Relaxed structures from a DFT study of an adatom of O on free-standing monolayer SnS (puckered)

They can include metastable forms and reference structures, such as a clean host or a free molecule. Learned potentials proposed many of the starting structures, and made any amorphous part.

A slab (OS50Sn50, charge +2), relaxed in r2SCAN+rVV10:
101
Lattice="19.7938 0 0 0 21.7673 0 0 0 19" pbc="T T F"
Sn 7.904 0.045 7.38
Sn 11.835 0.05 7.383
Sn 0.038 0.162 7.433
Sn 15.761 0.181 7.442
Sn 11.85 4.346 7.425
Sn 15.796 4.458 7.434
Sn 11.735 8.739 7.447
Sn 0.027 13.005 7.449
Sn 15.891 13.033 7.413
Sn 7.84 13.085 7.446
Sn 11.807 13.052 7.421
Sn 0.03 17.345 7.381
Sn 3.936 17.439 7.423
Sn 7.913 17.352 7.377
Sn 15.811 17.363 7.371
Sn 11.881 17.455 7.394
Sn 3.969 21.744 7.364
Sn 7.897 4.367 7.481
Sn 7.89 8.698 7.503
Sn 15.588 8.944 7.457
Sn 3.925 13.002 7.47
Sn 3.978 4.614 7.566
Sn 0.093 8.594 7.579
Sn 3.976 8.704 7.602
S 17.785 2.724 7.666
S 17.826 20.168 7.729
S 13.963 11.157 7.809
S 9.959 15.608 7.789
S 5.895 15.672 7.849
S 5.925 20.038 7.796
S 1.946 20.063 7.823
S 9.86 20.068 7.806
S 13.879 20.114 7.79
S 9.889 2.619 7.885
S 13.867 2.626 7.878
S 5.86 2.71 7.908
S 9.846 6.959 7.94
S 13.765 7.106 7.884
S 1.96 11.235 7.946
S 17.832 11.318 7.903
S 9.844 11.377 7.9
S 1.963 15.677 7.904
S 13.861 15.7 7.856
S 17.808 15.652 7.853
S 1.737 2.998 7.973
S 18.308 6.4 7.957
S 5.936 6.95 8.029
S 5.904 11.311 7.958
S 2.024 6.931 8.128
Sn 19.447 4.226 8.449
S 11.893 0.429 9.937
S 3.896 0.487 9.886
S 7.888 0.46 9.923
S 11.947 13.418 9.948
S 15.811 13.474 9.948
S 7.931 17.805 9.907
S 3.935 17.912 9.946
S 11.887 17.936 9.905
S 15.755 0.438 9.976
S 0.081 0.503 9.972
S 7.934 4.751 10.042
S 11.885 4.794 9.959
S 15.783 4.845 10.005
S 15.907 9.052 9.977
S 7.914 9.176 10.032
S 11.818 9.215 9.989
S 0.001 13.472 9.988
S 3.932 13.495 10.001
S 7.905 13.574 9.978
S 0.006 17.874 9.965
S 15.816 17.897 9.952
Sn 17.814 19.271 9.978
S 3.976 4.84 10.139
S 19.768 9.106 10.092
S 3.974 9.16 10.133
Sn 9.917 15.259 10.339
Sn 5.958 19.571 10.343
Sn 9.888 19.608 10.345
Sn 9.885 2.149 10.42
Sn 5.934 2.186 10.418
Sn 13.865 2.249 10.425
Sn 13.816 6.566 10.43
Sn 13.84 10.854 10.392
Sn 17.814 10.868 10.448
Sn 1.984 15.2 10.445
Sn 13.847 15.197 10.39
Sn 17.806 15.167 10.399
Sn 5.91 15.296 10.4
Sn 2.015 19.781 10.379
Sn 13.801 19.829 10.358
Sn 1.991 2.23 10.522
Sn 9.908 6.496 10.473
Sn 1.964 10.883 10.501
Sn 5.957 10.914 10.508
Sn 9.859 10.938 10.46
Sn 6.017 6.514 10.575
Sn 17.708 6.558 10.556
Sn 2.081 6.615 10.694
S 19.78 4.742 10.779
Sn 17.808 0.591 11.636
O 17.843 20.334 11.578

A slab (OS50Sn50, charge +2), relaxed in r2SCAN+rVV10:
101
Lattice="19.7938 0 0 0 21.7673 0 0 0 19" pbc="T T F"
Sn 0.243 0.052 7.669
S 17.988 20.119 7.88
Sn 15.759 0.168 8.026
Sn 15.806 4.458 8.141
Sn 0.034 17.284 8.117
Sn 15.833 17.347 8.121
Sn 4.014 0.019 8.191
Sn 11.793 0.068 8.161
Sn 3.957 4.356 8.235
Sn 7.882 4.409 8.241
Sn 0.001 4.473 8.183
Sn 15.821 12.98 8.25
Sn 3.971 17.351 8.226
Sn 7.924 17.37 8.247
Sn 11.877 17.43 8.237
Sn 7.897 21.723 8.193
Sn 11.842 4.353 8.258
Sn 0.01 8.718 8.258
Sn 3.954 8.715 8.316
Sn 11.872 8.722 8.306
Sn 15.819 8.723 8.257
Sn 0.011 12.984 8.261
Sn 3.995 13 8.335
Sn 7.927 13.046 8.342
Sn 11.864 13.026 8.321
Sn 7.933 8.635 8.368
S 17.782 2.725 8.485
S 13.835 20.166 8.525
S 13.961 2.537 8.619
S 17.798 15.634 8.606
S 1.975 20.098 8.575
S 1.913 2.632 8.663
S 5.944 2.652 8.688
S 9.853 2.674 8.68
S 9.97 6.855 8.75
S 1.987 6.958 8.726
S 13.824 6.983 8.716
S 17.814 6.98 8.674
S 13.831 11.269 8.743
S 17.808 11.256 8.715
S 1.967 15.607 8.716
S 5.938 15.643 8.721
S 9.931 15.676 8.721
S 13.906 15.705 8.707
S 5.916 20.004 8.654
S 9.899 20.03 8.656
S 5.911 6.937 8.768
S 2 11.281 8.758
S 5.985 11.255 8.797
S 9.894 11.308 8.802
S 19.753 0.623 10.244
Sn 17.836 19.779 10.264
S 16.293 0.049 10.59
S 19.62 17.994 10.647
S 15.992 18.144 10.647
S 7.9 0.405 10.731
S 3.974 0.49 10.733
S 11.844 0.541 10.718
S 15.846 4.816 10.7
S 19.75 4.771 10.744
S 3.895 17.855 10.735
S 12.006 4.614 10.832
S 3.884 4.698 10.798
S 7.899 4.806 10.812
S -0.001 9.105 10.807
S 15.825 9.1 10.808
S 15.84 13.454 10.78
S 19.767 13.459 10.794
S 7.916 17.854 10.778
S 11.948 17.938 10.751
S 7.969 9.01 10.918
S 3.959 9.115 10.868
S 11.872 9.118 10.856
S 3.963 13.475 10.874
S 7.932 13.541 10.87
S 11.917 13.526 10.857
Sn 17.76 2.293 11.004
O 19.424 20.984 11.008
Sn 13.657 2.42 11.142
Sn 1.874 19.646 11.139
Sn 13.845 19.8 11.077
Sn 5.979 2.158 11.218
Sn 9.801 2.172 11.215
Sn 2.149 2.318 11.197
Sn 1.928 6.508 11.25
Sn 13.902 6.541 11.24
Sn 17.81 6.558 11.213
Sn 1.982 15.174 11.25
Sn 13.888 15.214 11.239
Sn 17.809 15.202 11.168
Sn 5.893 19.55 11.2
Sn 9.893 19.594 11.2
Sn 5.895 6.48 11.296
Sn 9.867 6.503 11.273
Sn 1.967 10.845 11.298
Sn 5.956 10.807 11.324
Sn 9.911 10.835 11.331
Sn 17.81 10.844 11.26
Sn 13.862 10.851 11.285
Sn 5.939 15.266 11.273
Sn 9.909 15.276 11.267

A slab (OS50Sn50), relaxed in r2SCAN+rVV10:
101
Lattice="19.7938 0 0 0 21.7673 0 0 0 19" pbc="T T F"
Sn 7.917 4.345 7.449
Sn 3.968 4.355 7.437
Sn 11.867 4.355 7.437
Sn 0.013 4.563 7.401
Sn 15.822 4.564 7.403
Sn 15.925 8.617 7.379
Sn 19.703 8.616 7.378
Sn 3.94 8.686 7.418
Sn 7.918 8.702 7.442
Sn 11.894 8.688 7.419
Sn 15.842 13.013 7.446
Sn 19.787 13.013 7.446
Sn 7.917 0.012 7.483
Sn 3.96 0.071 7.511
Sn 11.875 0.072 7.51
Sn 7.917 13.045 7.467
Sn 3.95 13.058 7.464
Sn 11.885 13.058 7.465
Sn 0.002 17.384 7.478
Sn 3.964 17.42 7.491
Sn 11.87 17.42 7.492
Sn 15.832 17.384 7.478
Sn 7.917 17.467 7.507
Sn 0.035 21.753 7.458
Sn 15.801 21.755 7.458
S 17.814 2.735 7.747
S 17.814 6.888 7.665
S 1.966 6.921 7.849
S 13.869 6.922 7.849
S 5.947 2.61 7.904
S 9.888 2.611 7.904
S 1.968 2.665 7.863
S 13.867 2.665 7.862
S 5.935 6.971 7.869
S 9.901 6.971 7.87
S 1.993 11.327 7.871
S 5.934 11.31 7.874
S 9.9 11.311 7.874
S 13.842 11.327 7.872
S 17.814 11.282 7.877
S 1.986 15.674 7.906
S 5.947 15.714 7.918
S 9.888 15.714 7.919
S 13.848 15.674 7.907
S 17.814 15.67 7.905
S 1.966 20.068 7.944
S 5.918 20.061 7.92
S 9.917 20.061 7.92
S 13.869 20.07 7.944
S 17.814 20.062 7.912
S 0.079 4.778 9.939
S 15.756 4.777 9.941
S 3.937 9.115 9.944
S 11.897 9.117 9.945
S 15.841 9.061 9.94
S 19.788 9.061 9.94
S 7.918 0.442 10.015
S 0.004 0.511 10.035
S 3.934 0.511 10.027
S 11.9 0.511 10.026
S 15.831 0.512 10.035
Sn 17.815 1.92 10.027
S 3.943 4.81 9.97
S 7.917 4.813 9.971
S 11.892 4.809 9.969
S 7.918 9.138 9.974
S 0.001 13.468 9.979
S 3.974 13.495 9.997
S 7.917 13.483 9.998
S 11.861 13.495 9.998
S 15.833 13.468 9.979
S 0.002 17.835 10.01
S 15.833 17.836 10.011
S 3.953 17.87 10.026
S 7.917 17.91 10.036
S 11.882 17.871 10.027
Sn 5.941 2.193 10.441
Sn 9.893 2.194 10.44
Sn 2.021 2.418 10.412
Sn 13.813 2.418 10.411
Sn 5.934 6.538 10.401
Sn 9.9 6.537 10.402
Sn 1.934 6.613 10.398
Sn 13.9 6.614 10.398
Sn 17.815 10.746 10.407
Sn 1.915 10.814 10.391
Sn 13.921 10.815 10.393
Sn 5.916 10.855 10.399
Sn 9.919 10.856 10.399
Sn 1.973 15.192 10.432
Sn 5.941 15.222 10.439
Sn 9.893 15.221 10.44
Sn 13.862 15.192 10.432
Sn 17.814 15.175 10.431
Sn 17.815 19.53 10.437
Sn 5.936 19.642 10.448
Sn 9.898 19.642 10.449
Sn 1.992 19.556 10.463
Sn 13.843 19.557 10.463
Sn 17.814 5.039 11.537
O 17.816 3.002 11.622

A slab (OS50Sn50), relaxed in r2SCAN+rVV10:
101
Lattice="19.7938 0 0 0 21.7673 0 0 0 19" pbc="T T F"
Sn 0.002 21.613 7.813
Sn 7.921 4.349 7.992
Sn 11.874 4.349 7.992
Sn 0.001 4.421 8.019
Sn 3.961 4.367 8.005
Sn 15.834 4.367 8.006
Sn 0.001 8.731 8.017
Sn 3.961 8.718 8
Sn 7.912 8.703 7.983
Sn 11.883 8.703 7.983
Sn 15.834 8.718 8.001
Sn 7.922 13.032 7.964
Sn 11.873 13.032 7.964
Sn 0 13.078 8.033
Sn 3.95 13.056 8.001
Sn 15.844 13.056 8.001
Sn 3.965 17.376 8.026
Sn 7.917 17.397 7.978
Sn 11.879 17.397 7.979
Sn 15.831 17.377 8.027
Sn 7.9 21.755 8.022
Sn 11.895 21.755 8.022
Sn 3.928 0.012 8.078
Sn 15.867 0.012 8.077
Sn 0 17.431 8.133
S 5.938 2.627 8.447
S 9.898 2.618 8.434
S 13.857 2.626 8.448
S 1.982 6.987 8.449
S 5.921 6.96 8.43
S 9.898 6.979 8.412
S 13.874 6.959 8.43
S 17.813 6.987 8.449
S 1.974 11.32 8.447
S 5.93 11.32 8.414
S 9.898 11.268 8.388
S 13.865 11.319 8.414
S 17.821 11.32 8.448
S 5.956 15.634 8.386
S 13.839 15.635 8.387
S 9.898 15.678 8.397
S 9.898 20.029 8.432
S 1.947 2.66 8.467
S 17.849 2.659 8.467
S 1.96 15.669 8.485
S 17.835 15.668 8.485
S 5.899 20.045 8.471
S 13.896 20.046 8.472
S 1.943 20.057 8.598
S 17.853 20.059 8.599
S 0.002 0.636 10.299
S 7.926 0.439 10.549
S 11.868 0.439 10.549
S 3.945 4.79 10.539
S 7.924 4.815 10.518
S 11.871 4.815 10.519
S 15.851 4.789 10.54
S 7.908 9.139 10.512
S 11.887 9.138 10.512
S 0 9.152 10.55
S 3.967 9.159 10.529
S 15.828 9.159 10.53
S 3.972 13.492 10.529
S 7.932 13.473 10.484
S 11.864 13.473 10.484
S 15.823 13.492 10.529
S 4.001 17.747 10.54
S 15.795 17.749 10.54
S 7.92 17.832 10.51
S 11.876 17.833 10.51
S 3.96 0.513 10.596
S 15.835 0.514 10.596
S 0.001 4.848 10.553
S 0 13.489 10.566
S 0 17.809 10.691
Sn 9.897 6.555 10.947
Sn 5.947 10.897 10.95
Sn 9.897 10.885 10.925
Sn 9.897 15.196 10.931
Sn 5.936 15.256 10.931
Sn 13.859 15.255 10.932
Sn 5.987 2.2 10.984
Sn 9.897 2.172 10.967
Sn 13.807 2.199 10.984
Sn 2.092 2.327 11
Sn 17.702 2.328 10.999
Sn 5.953 6.544 10.958
Sn 13.842 6.543 10.958
Sn 1.986 6.574 10.978
Sn 17.81 6.575 10.979
Sn 1.986 10.893 10.976
Sn 13.848 10.896 10.951
Sn 17.809 10.893 10.976
Sn 1.997 15.22 11.013
Sn 17.797 15.219 11.013
Sn 5.907 19.5 10.987
Sn 13.889 19.5 10.987
Sn 9.898 19.566 10.955
Sn 1.897 19.616 11.15
Sn 17.898 19.619 11.151
O 0.001 21.055 11.187

A slab (OS50Sn50), relaxed in r2SCAN+rVV10:
101
Lattice="19.7938 0 0 0 21.7673 0 0 0 19" pbc="T T F"
Sn 11.867 -0.002 7.444
Sn 0.012 0.213 7.409
Sn 15.826 0.213 7.409
Sn 3.943 4.332 7.415
Sn 7.918 4.346 7.443
Sn 11.893 4.332 7.415
Sn 15.918 4.267 7.369
Sn 19.711 4.266 7.368
Sn 15.844 8.662 7.449
Sn 19.787 8.661 7.449
Sn 3.97 21.765 7.444
Sn 3.953 8.708 7.472
Sn 7.919 8.694 7.475
Sn 11.884 8.709 7.473
Sn 0.005 13.034 7.492
Sn 15.833 13.034 7.494
Sn 3.965 13.068 7.509
Sn 7.919 13.118 7.53
Sn 11.873 13.069 7.511
Sn 0.037 17.4 7.479
Sn 7.919 17.425 7.504
Sn 15.802 17.401 7.48
Sn 3.962 17.485 7.53
Sn 11.877 17.487 7.532
Sn 7.918 21.753 7.457
S 17.815 2.535 7.607
S 1.97 2.567 7.849
S 13.866 2.567 7.849
S 17.815 20.15 7.76
S 5.936 2.616 7.872
S 9.901 2.617 7.872
S 17.815 6.926 7.874
S 1.994 6.977 7.872
S 5.937 6.959 7.878
S 9.901 6.959 7.878
S 13.844 6.977 7.872
S 1.986 11.32 7.918
S 13.851 11.32 7.92
S 17.815 11.32 7.916
S 5.949 11.363 7.935
S 9.89 11.363 7.936
S 5.918 15.706 7.942
S 9.921 15.707 7.943
S 17.815 15.709 7.932
S 5.95 20.021 7.918
S 9.888 20.021 7.918
S 1.968 20.079 7.872
S 13.869 20.079 7.872
S 1.968 15.715 7.964
S 13.87 15.717 7.966
S 0.073 0.438 9.946
S 15.763 0.437 9.945
S 15.845 4.7 9.932
S 19.787 4.7 9.932
S 3.938 4.763 9.94
S 11.9 4.764 9.941
S 3.943 0.457 9.975
S 7.918 0.464 9.977
S 11.893 0.458 9.975
S 7.918 4.782 9.975
S 0 9.11 9.983
S 3.973 9.137 10.006
S 7.918 9.127 10.007
S 11.864 9.137 10.008
S 15.838 9.11 9.984
S 0.003 13.48 10.026
S 3.952 13.514 10.045
S 11.886 13.514 10.047
S 15.835 13.48 10.028
S 3.934 17.931 10.045
S 7.919 17.855 10.036
S 11.904 17.931 10.047
Sn 17.817 19.335 10.039
S 7.919 13.558 10.06
S 0.007 17.928 10.054
S 15.831 17.93 10.053
Sn 5.933 2.186 10.405
Sn 9.902 2.187 10.405
Sn 1.933 2.269 10.399
Sn 13.901 2.268 10.399
Sn 17.816 6.387 10.403
Sn 1.913 6.456 10.39
Sn 5.918 6.5 10.402
Sn 9.919 6.5 10.402
Sn 13.924 6.456 10.39
Sn 1.971 10.833 10.442
Sn 13.866 10.832 10.444
Sn 17.816 10.817 10.441
Sn 2.023 19.839 10.422
Sn 13.815 19.841 10.421
Sn 5.941 10.862 10.454
Sn 9.896 10.862 10.455
Sn 1.993 15.2 10.482
Sn 13.846 15.2 10.483
Sn 17.816 15.174 10.456
Sn 5.935 15.287 10.47
Sn 9.902 15.287 10.471
Sn 5.943 19.611 10.456
Sn 9.894 19.612 10.456
Sn 17.815 0.69 11.551
O 17.816 20.42 11.632

A slab (OS50Sn50, charge +1, net moment 1 μB), relaxed in r2SCAN+rVV10:
101
Lattice="19.7938 0 0 0 21.7673 0 0 0 19" pbc="T T F"
Sn 0.1 21.734 7.807
Sn 11.856 0.001 8.117
Sn 15.802 0.102 8.087
Sn 15.814 4.413 8.1
Sn 0 4.455 8.125
Sn 11.869 17.411 8.145
Sn 15.827 17.373 8.123
Sn 3.971 0.031 8.182
Sn 11.874 4.344 8.164
Sn 3.967 4.357 8.154
Sn 7.924 4.357 8.153
Sn 0.004 8.723 8.165
Sn 3.968 8.708 8.188
Sn 7.915 8.675 8.201
Sn 11.866 8.702 8.172
Sn 15.817 8.718 8.156
Sn 0.004 13.036 8.182
Sn 3.959 13.044 8.2
Sn 7.915 13.047 8.191
Sn 11.863 13.035 8.176
Sn 15.829 13.024 8.16
Sn 0.01 17.372 8.187
Sn 3.96 17.394 8.183
Sn 7.91 17.398 8.161
Sn 7.908 21.751 8.153
S 17.888 20.112 8.358
S 17.819 2.704 8.517
S 13.884 20.08 8.535
S 1.926 2.644 8.591
S 5.943 2.626 8.6
S 9.9 2.616 8.591
S 13.887 2.598 8.567
S 5.921 6.932 8.627
S 9.903 6.941 8.612
S 1.988 6.975 8.612
S 13.848 6.968 8.602
S 17.807 6.983 8.585
S 1.983 11.302 8.63
S 5.937 11.314 8.636
S 9.889 11.297 8.625
S 13.843 11.304 8.609
S 17.815 11.299 8.61
S 1.961 15.661 8.646
S 5.93 15.66 8.604
S 9.901 15.684 8.603
S 13.865 15.668 8.578
S 17.816 15.664 8.604
S 5.908 20.04 8.613
S 9.896 20.022 8.583
S 1.943 20.093 8.641
S 19.743 0.655 10.332
S 15.945 0.422 10.642
S 15.845 4.791 10.648
S 7.933 0.429 10.685
S 11.889 0.44 10.659
S 3.964 0.513 10.71
S 3.916 4.738 10.704
S 7.926 4.78 10.697
S 11.903 4.755 10.704
S 19.778 4.826 10.671
S 3.963 9.131 10.726
S 7.911 9.103 10.737
S 11.873 9.121 10.712
S 15.827 9.135 10.693
S 19.79 9.126 10.706
S 3.955 13.493 10.738
S 7.921 13.508 10.719
S 11.881 13.503 10.708
S 15.825 13.475 10.692
S 19.783 13.475 10.718
S 3.937 17.84 10.701
S 7.91 17.852 10.694
S 11.904 17.877 10.672
S 15.851 17.905 10.655
S 19.736 17.888 10.749
Sn 17.861 19.664 10.809
Sn 6.001 2.188 11.138
Sn 9.901 2.167 11.124
Sn 13.848 2.158 11.092
Sn 2.119 2.344 11.123
Sn 17.713 2.374 11.055
Sn 9.913 6.502 11.145
Sn 13.849 6.527 11.131
Sn 1.966 6.551 11.141
Sn 17.802 6.571 11.119
Sn 13.848 10.867 11.146
Sn 17.807 10.867 11.146
Sn 9.894 15.237 11.141
Sn 13.857 15.227 11.116
Sn 17.8 15.197 11.144
Sn 5.933 15.255 11.146
Sn 5.911 19.553 11.144
Sn 9.893 19.585 11.119
Sn 13.849 19.634 11.074
Sn 5.947 6.497 11.153
Sn 1.979 10.862 11.162
Sn 5.942 10.861 11.169
Sn 9.892 10.852 11.157
Sn 1.982 15.197 11.175
Sn 1.913 19.643 11.193
O 19.578 21.064 11.193

A slab (OS50Sn50, charge +1, net moment 1 μB), relaxed in HSE06:
101
Lattice="19.8228 0 0 0 22.1929 0 0 0 19" pbc="T T F"
Sn 7.93 0.026 7.389
Sn 11.875 0.011 7.395
Sn 3.984 0.057 7.395
Sn 15.82 0.139 7.445
Sn 3.936 4.403 7.404
Sn 7.922 4.432 7.429
Sn 19.794 4.509 7.389
Sn 7.927 8.834 7.417
Sn 11.917 8.809 7.449
Sn 19.814 8.803 7.429
Sn 3.98 8.869 7.415
Sn 15.852 13.243 7.405
Sn 19.819 13.241 7.394
Sn 3.966 13.265 7.39
Sn 7.944 13.31 7.405
Sn 11.898 13.27 7.404
Sn 0.026 17.691 7.376
Sn 7.93 17.75 7.38
Sn 15.824 17.684 7.377
Sn 3.967 17.795 7.409
Sn 11.891 17.783 7.419
Sn 0.032 0.17 7.46
S 17.795 2.845 7.494
Sn 11.887 4.526 7.476
Sn 15.865 8.799 7.461
S 17.827 20.539 7.737
S 1.922 2.671 7.809
S 5.934 2.685 7.809
S 9.943 2.732 7.822
Sn 15.958 4.407 7.82
S 5.948 7.104 7.807
S 9.921 7.093 7.837
S 2.005 7.152 7.826
S 1.976 11.515 7.783
S 13.872 11.526 7.814
S 17.836 11.529 7.814
S 5.963 11.572 7.797
S 9.919 11.551 7.798
S 1.977 16.023 7.815
S 5.925 16.028 7.764
S 9.928 16.026 7.778
S 13.881 16.011 7.826
S 17.839 16.001 7.796
S 1.944 20.544 7.751
S 5.955 20.486 7.772
S 9.921 20.475 7.778
S 13.889 20.498 7.773
S 13.958 2.8 7.858
S 13.917 7.046 7.89
S 17.797 7.02 7.89
S 3.93 0.483 9.933
S 7.938 0.494 9.917
S 11.931 0.507 9.924
S 3.95 4.883 9.924
S 7.931 9.333 9.937
S 19.816 9.313 9.943
S 3.99 9.357 9.94
S 0.009 13.747 9.92
S 15.854 13.743 9.932
S 3.963 13.771 9.915
S 7.931 13.825 9.925
S 11.888 13.781 9.929
S 7.928 18.232 9.904
S 3.941 18.319 9.911
S 11.907 18.286 9.929
S 0.064 0.472 9.981
S 15.759 0.473 9.97
S 0.017 4.902 9.957
S 7.919 4.89 9.961
S 11.898 4.925 10.01
S 11.894 9.321 9.961
S 15.858 9.323 9.974
S 0.015 18.249 9.953
S 15.836 18.234 9.957
Sn 17.834 19.601 9.958
S 15.883 4.927 10.243
Sn 5.939 2.206 10.335
Sn 9.905 2.227 10.338
Sn 5.926 6.624 10.332
Sn 1.99 11.055 10.316
Sn 5.96 11.086 10.328
Sn 9.906 11.067 10.323
Sn 13.876 11.063 10.344
Sn 17.846 11.054 10.345
Sn 17.843 15.439 10.321
Sn 2 15.465 10.33
Sn 13.858 15.463 10.344
Sn 5.945 15.552 10.287
Sn 9.912 15.561 10.304
Sn 5.956 19.996 10.299
Sn 9.897 19.973 10.308
Sn 2.036 20.202 10.297
Sn 13.818 20.157 10.314
Sn 1.938 2.304 10.352
Sn 13.887 2.268 10.41
Sn 1.978 6.623 10.354
Sn 9.884 6.64 10.374
Sn 17.934 6.647 10.448
Sn 13.86 6.685 10.442
O 17.82 20.692 11.534
Sn 17.823 0.516 11.624

A slab (OS50Sn50, charge -1, net moment 1 μB), relaxed in r2SCAN+rVV10:
101
Lattice="19.7938 0 0 0 21.7673 0 0 0 19" pbc="T T F"
Sn 15.889 4.47 7.232
Sn 19.733 4.475 7.23
S 17.813 2.7 7.307
Sn 15.915 8.582 7.276
Sn 19.714 8.582 7.274
Sn 0.023 0.014 7.425
Sn 7.917 -0.002 7.414
Sn 11.878 0.047 7.427
Sn 15.811 0.015 7.426
Sn 3.955 0.051 7.429
Sn 3.93 4.318 7.362
Sn 7.919 4.34 7.383
Sn 11.907 4.322 7.363
S 17.815 6.842 7.447
Sn 3.929 8.689 7.374
Sn 7.919 8.707 7.394
Sn 11.906 8.692 7.377
Sn 15.845 13.035 7.396
Sn 19.784 13.033 7.394
Sn 3.944 13.07 7.428
Sn 7.917 13.067 7.437
Sn 11.892 13.071 7.43
Sn 0.001 17.426 7.428
Sn 3.962 17.435 7.44
Sn 11.872 17.433 7.441
Sn 15.834 17.427 7.429
Sn 7.917 17.453 7.451
S 1.967 2.602 7.774
S 5.946 2.607 7.823
S 9.893 2.609 7.823
S 13.866 2.6 7.775
S 1.978 6.928 7.759
S 13.856 6.932 7.764
S 5.935 6.978 7.795
S 9.902 6.978 7.797
S 1.982 11.335 7.812
S 5.932 11.331 7.832
S 9.903 11.333 7.834
S 13.855 11.335 7.813
S 17.814 11.304 7.799
S 17.814 15.702 7.845
S 17.814 20.053 7.85
S 1.982 15.696 7.85
S 5.941 15.704 7.863
S 9.893 15.702 7.864
S 13.853 15.696 7.853
S 5.936 20.04 7.851
S 9.9 20.04 7.852
S 1.982 20.054 7.853
S 13.853 20.052 7.854
S 0 4.7 9.808
S 15.833 4.701 9.812
S 15.865 9.032 9.84
S 19.765 9.033 9.838
S 7.918 0.45 9.939
S 3.952 0.473 9.944
S 11.884 0.473 9.943
S 3.932 4.797 9.882
S 7.918 4.809 9.9
S 11.905 4.797 9.884
S 3.932 9.116 9.901
S 7.918 9.144 9.923
S 11.902 9.12 9.905
S 15.841 13.495 9.924
S 19.789 13.495 9.923
S 0.01 0.465 9.979
S 15.824 0.462 9.981
Sn 17.814 2.114 9.988
S 3.957 13.505 9.956
S 7.916 13.502 9.964
S 11.878 13.504 9.958
S 0.007 17.872 9.953
S 3.954 17.882 9.965
S 7.917 17.886 9.976
S 11.881 17.88 9.966
S 15.829 17.872 9.955
Sn 1.955 2.316 10.325
Sn 13.879 2.313 10.326
Sn 1.865 6.515 10.285
Sn 5.912 6.52 10.318
Sn 9.924 6.52 10.32
Sn 13.97 6.517 10.29
Sn 17.815 10.725 10.316
Sn 1.89 10.784 10.318
Sn 13.946 10.786 10.32
Sn 5.91 10.855 10.348
Sn 9.925 10.858 10.35
Sn 5.928 2.185 10.354
Sn 9.908 2.185 10.353
Sn 1.964 15.22 10.371
Sn 5.931 15.238 10.383
Sn 9.903 15.237 10.384
Sn 13.871 15.22 10.374
Sn 17.815 15.21 10.365
Sn 1.98 19.619 10.381
Sn 5.934 19.631 10.378
Sn 9.901 19.628 10.379
Sn 13.854 19.618 10.381
Sn 17.815 19.588 10.374
Sn 17.815 5.03 11.545
O 17.818 3.026 11.77

A slab (OS50Sn50, charge -1, net moment 1 μB), relaxed in r2SCAN+rVV10:
101
Lattice="19.7938 0 0 0 21.7673 0 0 0 19" pbc="T T F"
Sn 0 8.716 7.317
Sn 3.981 8.724 7.314
Sn 7.938 8.713 7.291
Sn 11.862 8.695 7.282
Sn 15.814 8.692 7.298
Sn 11.867 13.042 7.286
Sn 7.923 13.08 7.316
Sn 15.821 13.069 7.323
Sn 7.903 4.279 7.439
Sn 15.828 4.335 7.419
Sn 0.013 4.363 7.417
Sn 4.007 4.358 7.396
Sn 3.956 13.119 7.367
Sn 19.787 13.098 7.372
Sn 11.879 4.279 7.45
Sn 7.904 17.457 7.504
Sn 11.858 17.476 7.496
Sn 0.011 17.42 7.579
Sn 3.95 17.443 7.623
Sn 15.817 17.405 7.556
Sn 0.095 21.722 7.642
Sn 7.833 21.746 7.626
Sn 11.893 21.762 7.593
Sn 15.902 0.009 7.663
S 9.893 6.961 7.745
S 9.904 11.3 7.688
S 13.841 11.313 7.704
S 17.803 11.343 7.74
S 5.929 11.36 7.728
S 1.988 6.999 7.761
S 5.963 7.005 7.765
S 13.84 6.968 7.754
S 17.811 6.988 7.763
S 1.981 11.359 7.757
S 5.97 15.67 7.829
S 9.897 15.732 7.843
S 13.812 15.686 7.82
Sn 3.789 21.629 7.782
S 5.926 2.579 7.94
S 9.89 2.557 7.927
S 13.874 2.574 7.946
S 2.034 2.711 7.908
S 17.805 2.665 7.922
S 17.78 15.646 7.888
S 1.968 15.658 7.915
S 13.903 20.044 8.037
S 9.88 20.054 8.011
S 5.86 19.997 8.114
S 17.891 20.061 8.153
S 1.838 19.971 8.481
S 3.972 9.188 9.831
S 7.925 9.194 9.806
S 11.862 9.162 9.794
S 15.817 9.166 9.813
S 19.79 9.182 9.836
S 7.946 13.431 9.831
S 11.854 13.433 9.812
S 11.869 4.842 9.939
S 0.003 4.907 9.922
S 4.001 4.918 9.901
S 7.931 4.855 9.928
S 15.814 4.888 9.919
S 15.774 13.429 9.852
S 19.774 13.435 9.911
S 3.968 13.488 9.903
S 11.861 17.834 10.045
S 7.898 0.461 10.135
S 11.889 0.461 10.113
S 0.064 0.779 10.057
S 19.672 17.536 10.127
S 4.056 17.559 10.145
S 15.702 17.631 10.117
S 7.927 17.799 10.057
S 3.93 0.547 10.232
S 15.9 0.495 10.168
Sn 9.893 10.938 10.234
Sn 13.829 10.898 10.243
Sn 2.006 6.635 10.303
Sn 5.978 6.63 10.309
Sn 9.901 6.6 10.29
Sn 13.833 6.614 10.3
Sn 17.797 6.624 10.307
Sn 1.985 10.91 10.28
Sn 5.96 10.938 10.261
Sn 17.795 10.903 10.269
Sn 9.873 15.133 10.343
Sn 13.836 15.174 10.34
Sn 17.793 15.142 10.41
Sn 1.968 15.178 10.429
Sn 5.881 15.302 10.376
Sn 5.923 2.232 10.495
Sn 9.886 2.193 10.471
Sn 13.887 2.202 10.49
Sn 17.844 2.349 10.484
Sn 2.024 2.413 10.476
Sn 13.849 19.508 10.535
Sn 9.873 19.55 10.515
Sn 5.847 19.396 10.603
Sn 17.841 19.382 10.602
Sn 1.405 19.549 11.136
O 19.322 20.085 11.718
